Relaxed point defects in YTa2N4 (Cmcm)

Each is one defect in a periodic cell, named by the atoms that it adds and removes. Nearby atoms may have rearranged, and its site needn't be the most stable one. Unless it was free, the lattice is the bulk crystal's, which may come from another functional.

One N vacancy (N39Ta20Y10), relaxed in r2SCAN:
69
Lattice="-7.7877 -5.0818 0 7.7877 -5.0818 0 0 0 10.3232" pbc="T T T"
N 0 -10.156 0.009
N -1.542 -5.078 0.012
N 1.542 -5.078 0.012
Ta -3.127 -6.372 0.705
Ta 0 -6.423 0.669
Ta 3.127 -6.372 0.705
Ta -1.564 -1.308 0.709
Ta 1.564 -1.308 0.709
N -1.545 -7.8 1.157
N 1.545 -7.8 1.157
N -3.113 -2.727 1.161
N 0 -2.711 1.162
N 3.113 -2.727 1.161
Y 0 -8.999 2.587
N -6.221 -5.654 2.583
N -3.117 -5.665 2.59
N 0 -5.656 2.591
N 3.117 -5.665 2.59
N 6.221 -5.654 2.583
Y -4.672 -3.883 2.583
Y -1.563 -3.896 2.577
Y 1.563 -3.896 2.577
Y 4.672 -3.883 2.583
N -3.115 -2.734 4.01
N 0 -2.736 3.992
N 3.115 -2.734 4.01
N -1.523 -7.797 4.051
N 1.523 -7.797 4.051
Ta 0 -6.381 4.394
Ta -3.134 -6.381 4.49
Ta 3.134 -6.381 4.49
Ta -1.522 -1.334 4.457
Ta 1.522 -1.334 4.457
N 0 -10.151 5.161
N -4.669 -5.086 5.157
N -1.539 -5.119 5.197
N 1.539 -5.119 5.197
N 4.669 -5.086 5.157
Ta -1.653 -8.917 5.831
Ta 1.653 -8.917 5.831
Ta -3.093 -3.78 5.865
Ta 0 -3.811 5.891
Ta 3.093 -3.78 5.865
N -3.123 -7.438 6.328
N 3.123 -7.438 6.328
N -1.549 -2.368 6.318
N 1.549 -2.368 6.318
N -6.25 -4.472 7.731
N 6.25 -4.472 7.731
Y 0 -1.171 7.729
Y -4.683 -6.287 7.75
Y 4.683 -6.287 7.75
Y -1.592 -6.243 7.753
Y 1.592 -6.243 7.753
N -3.128 -4.507 7.756
N 0 -4.515 7.756
N 3.128 -4.507 7.756
N 0 -7.425 9.141
N -3.113 -7.435 9.173
N 3.113 -7.435 9.173
N -1.548 -2.359 9.167
N 1.548 -2.359 9.167
Ta -1.582 -8.85 9.623
Ta 1.582 -8.85 9.623
Ta -3.119 -3.785 9.634
Ta 0 -3.75 9.628
Ta 3.119 -3.785 9.634
N -4.685 -5.082 10.321
N 4.685 -5.082 10.321
